Relaxed structures from a DFT study of CHCHCHC adsorbed on Rh(111) precovered with 3.0 I per nm²

They can include metastable forms and reference structures, such as a clean host or a free molecule. Learned potentials proposed many of the starting structures, and made any amorphous part.

A slab (C4H3I3Rh64), relaxed in rev-vdW-DF2 with the first 32 atoms held:
74
Lattice="10.7803 0 0 -5.3901 9.336 0 0 0 22.5" pbc="T T F"
Rh 0 1.556 6
Rh 2.695 1.556 6
Rh 5.39 1.556 6
Rh 8.085 1.556 6
Rh -1.347 3.89 6
Rh 1.347 3.89 6
Rh 4.043 3.89 6
Rh 6.738 3.89 6
Rh -2.695 6.224 6
Rh 0 6.224 6
Rh 2.695 6.224 6
Rh 5.39 6.224 6
Rh -4.043 8.558 6
Rh -1.348 8.558 6
Rh 1.348 8.558 6
Rh 4.043 8.558 6
Rh 1.347 0.778 8.2
Rh 4.043 0.778 8.2
Rh 6.738 0.778 8.2
Rh 9.433 0.778 8.2
Rh 0 3.112 8.2
Rh 2.695 3.112 8.2
Rh 5.39 3.112 8.2
Rh 8.085 3.112 8.2
Rh -1.347 5.446 8.2
Rh 1.347 5.446 8.2
Rh 4.043 5.446 8.2
Rh 6.738 5.446 8.2
Rh -2.695 7.78 8.2
Rh 0 7.78 8.2
Rh 2.695 7.78 8.2
Rh 5.39 7.78 8.2
Rh 2.695 0.011 10.348
Rh 5.38 0.004 10.368
Rh 8.077 0.004 10.365
Rh 10.773 0.01 10.367
Rh -1.332 2.323 10.419
Rh 1.351 2.328 10.351
Rh 4.049 2.329 10.403
Rh 6.736 2.334 10.37
Rh -2.694 4.668 10.363
Rh -0.002 4.668 10.366
Rh 2.687 4.665 10.372
Rh 5.381 4.671 10.362
Rh -4.041 7.006 10.393
Rh -1.354 7.018 10.374
Rh 1.339 7.006 10.409
Rh 4.036 7.007 10.363
Rh -1.374 3.866 12.55
Rh 1.327 3.906 12.533
Rh 6.729 3.895 12.521
Rh -2.735 6.222 12.543
Rh 5.402 6.246 12.549
Rh -4.113 8.537 12.548
Rh 4.015 8.561 12.52
Rh 5.378 1.588 12.556
Rh 8.109 1.571 12.564
Rh 4.055 3.878 12.553
Rh 0.008 6.247 12.566
Rh 2.655 6.242 12.561
Rh 1.327 8.531 12.57
Rh -1.358 8.554 12.631
Rh -0.039 1.555 12.693
Rh 2.708 1.628 12.683
C -2.715 9.311 13.794
C 1.355 2.206 14.103
H 1.321 3.187 14.638
C -3.858 9.17 14.649
I 6.759 0.795 14.739
I -1.385 5.439 14.736
I 4.047 5.481 14.732
C 0.77 1.067 14.765
H -4.006 8.334 15.338
H 0.022 1.182 15.557

A slab (C4H3I3Rh64), relaxed in rev-vdW-DF2 with the first 32 atoms held:
74
Lattice="10.7803 0 0 -5.3901 9.336 0 0 0 22.5" pbc="T T F"
Rh 0 1.556 6
Rh 2.695 1.556 6
Rh 5.39 1.556 6
Rh 8.085 1.556 6
Rh -1.347 3.89 6
Rh 1.347 3.89 6
Rh 4.043 3.89 6
Rh 6.738 3.89 6
Rh -2.695 6.224 6
Rh 0 6.224 6
Rh 2.695 6.224 6
Rh 5.39 6.224 6
Rh -4.043 8.558 6
Rh -1.348 8.558 6
Rh 1.348 8.558 6
Rh 4.043 8.558 6
Rh 1.347 0.778 8.2
Rh 4.043 0.778 8.2
Rh 6.738 0.778 8.2
Rh 9.433 0.778 8.2
Rh 0 3.112 8.2
Rh 2.695 3.112 8.2
Rh 5.39 3.112 8.2
Rh 8.085 3.112 8.2
Rh -1.347 5.446 8.2
Rh 1.347 5.446 8.2
Rh 4.043 5.446 8.2
Rh 6.738 5.446 8.2
Rh -2.695 7.78 8.2
Rh 0 7.78 8.2
Rh 2.695 7.78 8.2
Rh 5.39 7.78 8.2
Rh 2.695 0.011 10.348
Rh 5.38 0.004 10.368
Rh 8.077 0.004 10.365
Rh 10.773 0.009 10.367
Rh -1.331 2.323 10.419
Rh 1.351 2.328 10.351
Rh 4.048 2.329 10.403
Rh 6.736 2.334 10.369
Rh -2.694 4.668 10.363
Rh -0.002 4.668 10.367
Rh 2.686 4.665 10.372
Rh 5.381 4.67 10.362
Rh -4.041 7.006 10.393
Rh -1.354 7.017 10.374
Rh 1.339 7.005 10.409
Rh 4.036 7.007 10.363
Rh -1.374 3.865 12.55
Rh 1.327 3.905 12.533
Rh 6.729 3.894 12.521
Rh -2.735 6.221 12.543
Rh 5.402 6.245 12.548
Rh -4.113 8.536 12.547
Rh 4.015 8.56 12.519
Rh 5.378 1.588 12.556
Rh 8.109 1.57 12.563
Rh 4.055 3.877 12.553
Rh 0.008 6.246 12.566
Rh 2.655 6.241 12.561
Rh 1.327 8.531 12.57
Rh -1.357 8.553 12.63
Rh -0.04 1.554 12.693
Rh 2.707 1.627 12.684
C -2.714 9.308 13.794
C 1.354 2.201 14.104
H 1.32 3.18 14.642
C -3.857 9.165 14.648
I 6.759 0.794 14.739
I -1.385 5.438 14.735
I 4.047 5.48 14.732
C 0.77 1.061 14.764
H -4.004 8.328 15.337
H 0.021 1.174 15.555

A slab (C4H3I3Rh64), relaxed in rev-vdW-DF2 with the first 32 atoms held:
74
Lattice="10.7803 0 0 -5.3901 9.336 0 0 0 22.5" pbc="T T F"
Rh 0 1.556 6
Rh 2.695 1.556 6
Rh 5.39 1.556 6
Rh 8.085 1.556 6
Rh -1.347 3.89 6
Rh 1.347 3.89 6
Rh 4.043 3.89 6
Rh 6.738 3.89 6
Rh -2.695 6.224 6
Rh 0 6.224 6
Rh 2.695 6.224 6
Rh 5.39 6.224 6
Rh -4.043 8.558 6
Rh -1.348 8.558 6
Rh 1.348 8.558 6
Rh 4.043 8.558 6
Rh 1.347 0.778 8.2
Rh 4.043 0.778 8.2
Rh 6.738 0.778 8.2
Rh 9.433 0.778 8.2
Rh 0 3.112 8.2
Rh 2.695 3.112 8.2
Rh 5.39 3.112 8.2
Rh 8.085 3.112 8.2
Rh -1.347 5.446 8.2
Rh 1.347 5.446 8.2
Rh 4.043 5.446 8.2
Rh 6.738 5.446 8.2
Rh -2.695 7.78 8.2
Rh 0 7.78 8.2
Rh 2.695 7.78 8.2
Rh 5.39 7.78 8.2
Rh 2.698 0.009 10.347
Rh 1.348 2.327 10.348
Rh 5.39 0.011 10.393
Rh 8.077 0.005 10.367
Rh 10.771 0.007 10.383
Rh -1.332 2.328 10.405
Rh 4.039 2.328 10.378
Rh 6.735 2.337 10.366
Rh -2.695 4.667 10.378
Rh 0 4.671 10.368
Rh 2.693 4.666 10.396
Rh 5.384 4.669 10.36
Rh -4.039 7.009 10.38
Rh -1.354 7.017 10.373
Rh 1.333 7.004 10.382
Rh 4.035 7.008 10.36
Rh 8.093 1.56 12.535
Rh 1.34 3.908 12.536
Rh 6.75 3.904 12.543
Rh -2.74 6.226 12.547
Rh 5.387 6.234 12.52
Rh 4.03 8.567 12.542
Rh 5.408 1.542 12.559
Rh -1.368 3.86 12.554
Rh 4.022 3.923 12.558
Rh 0.001 6.24 12.555
Rh 2.687 6.192 12.558
Rh -4.108 8.53 12.55
Rh -1.344 8.558 12.635
Rh 1.299 8.578 12.57
Rh -0.044 1.556 12.699
Rh 2.695 1.618 12.663
C -2.705 9.309 13.793
C 1.353 2.207 14.097
H 1.334 3.185 14.638
C -3.847 9.17 14.648
I 5.426 3.155 14.73
I -1.365 5.448 14.732
I 2.694 7.783 14.733
C 0.775 1.065 14.759
H -3.993 8.336 15.341
H 0.025 1.175 15.549

A slab (C4H3I3Rh64), relaxed in rev-vdW-DF2 with the first 32 atoms held:
74
Lattice="10.7803 0 0 -5.3901 9.336 0 0 0 22.5" pbc="T T F"
Rh 0 1.556 6
Rh 2.695 1.556 6
Rh 5.39 1.556 6
Rh 8.085 1.556 6
Rh -1.347 3.89 6
Rh 1.347 3.89 6
Rh 4.043 3.89 6
Rh 6.738 3.89 6
Rh -2.695 6.224 6
Rh 0 6.224 6
Rh 2.695 6.224 6
Rh 5.39 6.224 6
Rh -4.043 8.558 6
Rh -1.348 8.558 6
Rh 1.348 8.558 6
Rh 4.043 8.558 6
Rh 1.347 0.778 8.2
Rh 4.043 0.778 8.2
Rh 6.738 0.778 8.2
Rh 9.433 0.778 8.2
Rh 0 3.112 8.2
Rh 2.695 3.112 8.2
Rh 5.39 3.112 8.2
Rh 8.085 3.112 8.2
Rh -1.347 5.446 8.2
Rh 1.347 5.446 8.2
Rh 4.043 5.446 8.2
Rh 6.738 5.446 8.2
Rh -2.695 7.78 8.2
Rh 0 7.78 8.2
Rh 2.695 7.78 8.2
Rh 5.39 7.78 8.2
Rh 2.684 0.004 10.362
Rh 5.375 0.019 10.361
Rh 10.775 0.001 10.378
Rh 1.342 2.34 10.365
Rh 4.039 2.328 10.37
Rh 6.726 2.317 10.394
Rh 9.423 2.337 10.361
Rh -0.01 4.677 10.372
Rh 2.698 4.671 10.377
Rh 5.387 4.67 10.379
Rh 8.076 4.661 10.384
Rh -1.336 6.999 10.379
Rh 1.347 6.997 10.356
Rh 4.037 7.004 10.371
Rh 6.736 7.001 10.37
Rh 2.702 9.334 10.387
Rh 2.645 1.561 12.511
Rh 1.355 3.869 12.503
Rh -2.683 6.215 12.53
Rh 5.371 6.198 12.548
Rh 1.391 8.537 12.518
Rh 4.02 8.549 12.55
Rh 8.106 1.548 12.56
Rh 0.017 1.563 12.571
Rh -1.364 3.922 12.554
Rh 4.006 3.884 12.555
Rh 6.745 3.915 12.553
Rh 2.677 6.201 12.645
Rh -1.421 8.514 12.583
Rh -4.011 8.571 12.566
Rh -0.008 6.22 12.687
Rh 5.371 1.507 12.754
C -0.053 9.151 13.803
C 1.447 5.89 14.213
C 0.828 8.34 14.573
C 0.523 6.878 14.685
I 5.42 7.743 14.731
I -1.297 2.394 14.754
I 5.34 3.302 14.777
H 1.498 4.933 14.766
H 1.558 8.783 15.264
H -0.223 6.582 15.438

A slab (C4H3I3Rh64), relaxed in rev-vdW-DF2 with the first 32 atoms held:
74
Lattice="10.7803 0 0 -5.3901 9.336 0 0 0 22.5" pbc="T T F"
Rh 0 1.556 6
Rh 2.695 1.556 6
Rh 5.39 1.556 6
Rh 8.085 1.556 6
Rh -1.347 3.89 6
Rh 1.347 3.89 6
Rh 4.043 3.89 6
Rh 6.738 3.89 6
Rh -2.695 6.224 6
Rh 0 6.224 6
Rh 2.695 6.224 6
Rh 5.39 6.224 6
Rh -4.043 8.558 6
Rh -1.348 8.558 6
Rh 1.348 8.558 6
Rh 4.043 8.558 6
Rh 1.347 0.778 8.2
Rh 4.043 0.778 8.2
Rh 6.738 0.778 8.2
Rh 9.433 0.778 8.2
Rh 0 3.112 8.2
Rh 2.695 3.112 8.2
Rh 5.39 3.112 8.2
Rh 8.085 3.112 8.2
Rh -1.347 5.446 8.2
Rh 1.347 5.446 8.2
Rh 4.043 5.446 8.2
Rh 6.738 5.446 8.2
Rh -2.695 7.78 8.2
Rh 0 7.78 8.2
Rh 2.695 7.78 8.2
Rh 5.39 7.78 8.2
Rh 2.695 0.012 10.348
Rh -0.004 0.012 10.366
Rh 5.376 0.011 10.365
Rh 8.081 0.009 10.366
Rh -1.331 2.326 10.417
Rh 1.349 2.327 10.353
Rh 4.042 2.334 10.399
Rh 6.734 2.334 10.367
Rh -0.005 4.666 10.365
Rh 2.69 4.662 10.368
Rh 5.388 4.668 10.374
Rh 8.079 4.666 10.375
Rh -4.04 7.006 10.394
Rh -1.356 7.017 10.371
Rh 1.339 7.001 10.384
Rh 4.039 7.006 10.361
Rh -1.353 3.874 12.544
Rh 1.328 3.907 12.53
Rh 4.035 3.887 12.548
Rh -2.733 6.224 12.546
Rh -4.11 8.537 12.548
Rh 1.327 8.547 12.519
Rh 4 8.568 12.518
Rh 8.099 1.531 12.584
Rh 5.388 1.551 12.557
Rh 6.73 3.89 12.565
Rh 0.013 6.26 12.56
Rh 2.649 6.256 12.554
Rh 5.399 6.25 12.552
Rh -1.337 8.557 12.635
Rh -0.039 1.549 12.699
Rh 2.706 1.624 12.683
C -2.702 9.306 13.794
C 1.355 2.192 14.108
H 1.32 3.171 14.645
C -3.845 9.156 14.647
I -1.331 5.485 14.733
I 4.002 5.527 14.727
C 0.777 1.049 14.767
I 6.741 2.254 14.759
H -3.988 8.317 15.335
H 0.027 1.157 15.558
